Relaxed crystal structures

YNbO3 (I4/mmm), relaxed in r2SCAN:
{"group": "I4/mmm", "cell": {"a": 3.804, "c": 16.805}, "sites": [["Y", "4e", 0, 0, 0.1819], ["Nb", "2a", 0, 0, 0], ["Nb", "2b", 0, 0, 0.5], ["O", "4d", 0, 0.5, 0.25], ["O", "8g", 0, 0.5, 0.0722]]}

YNbO3 (Pnma), relaxed in r2SCAN:
{"group": "Pnma", "cell": {"a": 5.87, "b": 7.702, "c": 5.44}, "sites": [["Y", "4c", 0.0856, 0.25, 0.9699], ["Nb", "4b", 0, 0, 0.5], ["O", "4c", 0.4425, 0.25, 0.1507], ["O", "8d", 0.3051, 0.0608, 0.6756]]}

YNbO3 (Pma2), relaxed in r2SCAN:
{"group": "Pma2", "cell": {"a": 5.725, "b": 8.52, "c": 5.217}, "sites": [["Nb", "2c", 0.25, 0.0048, 0], ["Nb", "2a", 0, 0, 0.5016], ["O", "2c", 0.25, 0.1531, 0.3377], ["O", "2c", 0.25, 0.852, 0.329], ["O", "4d", -0.0023, 0.1556, 0.8338], ["Y", "2c", 0.25, 0.3676, 0.6034], ["Y", "2c", 0.25, 0.6286, 0.0905], ["O", "2b", 0, 0.5, 0.3475], ["O", "2b", 0, 0.5, 0.8462]]}

YNbO3 (Pca21), relaxed in r2SCAN:
{"group": "Pca2_1", "cell": {"a": 5.737, "b": 8.521, "c": 5.22}, "sites": [["Nb", "4a", 0.8745, 0.0038, 0], ["O", "4a", 0.8777, 0.1546, 0.3379], ["O", "4a", 0.8728, 0.8491, 0.3278], ["Y", "4a", 0.9992, 0.3699, 0.5924], ["O", "4a", 0.24, 0.4994, 0.3429]]}

YNbO3 (P1), relaxed in r2SCAN:
{"group": "P1", "cell": {"a": 11.728, "b": 8.77, "c": 8.659, "alpha": 95.08, "beta": 87.09, "gamma": 61.22}, "sites": [["Nb", "1a", 0, 0, 0], ["Nb", "1a", 0.2505, -0.0049, -0.0116], ["Nb", "1a", 0.5011, -0.0044, -0.0123], ["Nb", "1a", 0.7513, -0.0006, -0.0018], ["Nb", "1a", 0.0023, 0.3287, 0.0007], ["Nb", "1a", 0.2524, 0.3264, 0.002], ["Nb", "1a", 0.5009, 0.3284, 0.0004], ["Nb", "1a", 0.7504, 0.331, 0.0022], ["Nb", "1a", 0.0004, 0.664, 0.001], ["Nb", "1a", 0.2504, 0.6617, -0.0006], ["Nb", "1a", 0.5012, 0.6631, -0.0008], ["Nb", "1a", 0.7507, 0.6659, 0.002], ["O", "1a", 0.0785, 0.125, 0.1489], ["O", "1a", 0.3231, 0.1187, 0.1445], ["O", "1a", 0.5684, 0.1265, 0.1468], ["O", "1a", 0.8198, 0.1345, 0.153], ["O", "1a", 0.0724, 0.4613, 0.1468], ["O", "1a", 0.322, 0.4609, 0.1481], ["O", "1a", 0.5692, 0.465, 0.1607], ["O", "1a", 0.8209, 0.4645, 0.1518], ["O", "1a", 0.066, 0.8008, 0.153], ["O", "1a", 0.3206, 0.7972, 0.1441], ["O", "1a", 0.5688, 0.8016, 0.1432], ["O", "1a", 0.8199, 0.8046, 0.1546], ["O", "1a", 0.0906, 0.0895, 0.8401], ["O", "1a", 0.3476, 0.0852, 0.8358], ["O", "1a", 0.6029, 0.0866, 0.8382], ["O", "1a", 0.848, 0.0917, 0.8477], ["O", "1a", 0.1026, 0.4161, 0.85], ["O", "1a", 0.3473, 0.4138, 0.8475], ["O", "1a", 0.5977, 0.42, 0.8557], ["O", "1a", 0.8469, 0.4234, 0.8559], ["O", "1a", 0.0966, 0.7531, 0.8558], ["O", "1a", 0.3482, 0.7472, 0.8454], ["O", "1a", 0.5996, 0.7518, 0.8364], ["O", "1a", 0.8489, 0.7532, 0.8534], ["O", "1a", 0.0393, -0.0005, 0.4756], ["O", "1a", 0.3712, 0.0103, 0.4899], ["O", "1a", 0.7031, -0.0041, 0.4872], ["O", "1a", 0.1199, 0.2538, 0.5141], ["O", "1a", 0.455, 0.2556, 0.501], ["O", "1a", 0.7878, 0.2412, 0.5041], ["O", "1a", 0.2063, 0.5073, 0.4995], ["O", "1a", 0.5373, 0.5056, 0.5203], ["O", "1a", 0.8645, 0.4992, 0.5125], ["O", "1a", 0.2912, 0.7613, 0.4944], ["O", "1a", 0.6186, 0.7511, 0.4849], ["O", "1a", 0.9485, 0.7555, 0.5117], ["Y", "1a", 0.2161, -0.0051, 0.3602], ["Y", "1a", 0.5469, -0.0114, 0.3591], ["Y", "1a", 0.8821, -0.0278, 0.3576], ["Y", "1a", 0.0425, 0.4872, 0.3987], ["Y", "1a", 0.3908, 0.4881, 0.3794], ["Y", "1a", 0.7118, 0.4753, 0.3788], ["Y", "1a", 0.2792, 0.2735, 0.6355], ["Y", "1a", 0.6121, 0.2577, 0.631], ["Y", "1a", 0.9457, 0.2541, 0.6305], ["Y", "1a", 0.1117, 0.779, 0.6102], ["Y", "1a", 0.4436, 0.7849, 0.6284], ["Y", "1a", 0.7613, 0.777, 0.6277]]}

YNbO3 (Pnma), relaxed in r2SCAN:
{"group": "Pbnm", "cell": {"a": 5.732, "b": 5.22, "c": 17.07}, "sites": [["Y", "8d", 0.9974, 0.2498, 0.0649], ["Nb", "4c", 0.8751, 0.6595, 0.25], ["Nb", "4c", 0.3734, 0.6541, 0.25], ["O", "8d", 0.8747, 0.9945, 0.1732], ["O", "8d", 0.3762, 0.9852, 0.1741], ["O", "8d", 0.2502, 0.0042, 0.0007]]}

YNbO3 (Pbcn), relaxed in r2SCAN:
{"group": "Pbcn", "cell": {"a": 17.044, "b": 5.737, "c": 5.22}, "sites": [["Y", "8d", 0.9349, 0.7497, -0.0005], ["Nb", "8d", 0.7519, 0.6245, 0.4078], ["O", "8d", 0.8272, 0.6278, 0.7457], ["O", "8d", 0.6745, 0.6227, 0.7356], ["O", "4c", 0, 0.0098, 0.25], ["O", "4c", 0, 0.5103, 0.25]]}

YNbO3 (P-1), relaxed in r2SCAN:
{"group": "P-1", "cell": {"a": 5.677, "b": 5.285, "c": 8.687, "alpha": 83.2, "beta": 81.11, "gamma": 90.04}, "sites": [["Nb", "2i", 0.1251, 0.2139, 0.9986], ["Nb", "2i", 0.6239, 0.2167, 1.0051], ["O", "2i", 0.8352, 0.0604, 0.1753], ["O", "2i", 0.332, 0.0551, 0.173], ["O", "2i", 0.0966, 0.5428, 0.1286], ["O", "2i", 0.5915, 0.5578, 0.1341], ["Y", "2i", 0.0311, 0.2681, 0.3696], ["Y", "2i", 0.5306, 0.7827, 0.3679], ["O", "2i", 0.2511, 0.0007, 0.4996], ["O", "2i", 0.25, 0.5006, 0.5005]]}

YNbO3 (P-1), relaxed in r2SCAN:
{"group": "P-1", "cell": {"a": 5.747, "b": 5.912, "c": 6.3, "alpha": 53.26, "beta": 53.77, "gamma": 54.13}, "sites": [["Y", "2i", 0.3728, 0.3799, 0.3486], ["Nb", "2i", 0.2155, 0.1254, 0.1306], ["O", "2i", 0.58, 0.9634, 0.2411], ["O", "2i", 0.1961, 0.5579, 0.9949], ["O", "2i", 0.9606, 0.2156, 0.5479]]}

YNbO3 (P21), relaxed in r2SCAN:
{"group": "P2_1", "cell": {"a": 5.73, "b": 5.207, "c": 8.58, "beta": 99.14}, "sites": [["Y", "2a", 0.031, 0, 0.1287], ["Y", "2a", 0.4691, 0.04, 0.8676], ["Nb", "2a", 0.1248, 0.9249, 0.5023], ["Nb", "2a", 0.3753, 0.4287, 0.5036], ["O", "2a", 0.0925, 0.2532, 0.3526], ["O", "2a", 0.162, 0.2616, 0.6602], ["O", "2a", 0.2464, 0.7701, 0.9852], ["O", "2a", 0.255, 0.27, 0.0145], ["O", "2a", 0.3358, 0.7605, 0.3419], ["O", "2a", 0.4135, 0.7649, 0.6508]]}

YNbO3 (Pbcm), relaxed in r2SCAN:
{"group": "Pbcm", "cell": {"a": 5.207, "b": 16.946, "c": 5.73}, "sites": [["Nb", "4d", 0.5929, 0.2473, 0.25], ["Nb", "4c", 0.0934, 0.25, 0], ["O", "4d", 0.255, 0.1735, 0.25], ["O", "4d", 0.7332, 0.824, 0.25], ["O", "8e", 0.2405, 0.8288, 0.003], ["Y", "4d", 0.9809, 0.066, 0.25], ["Y", "4d", 0.48, 0.9355, 0.25], ["O", "8e", 0.7506, 0.9931, 0.0005]]}
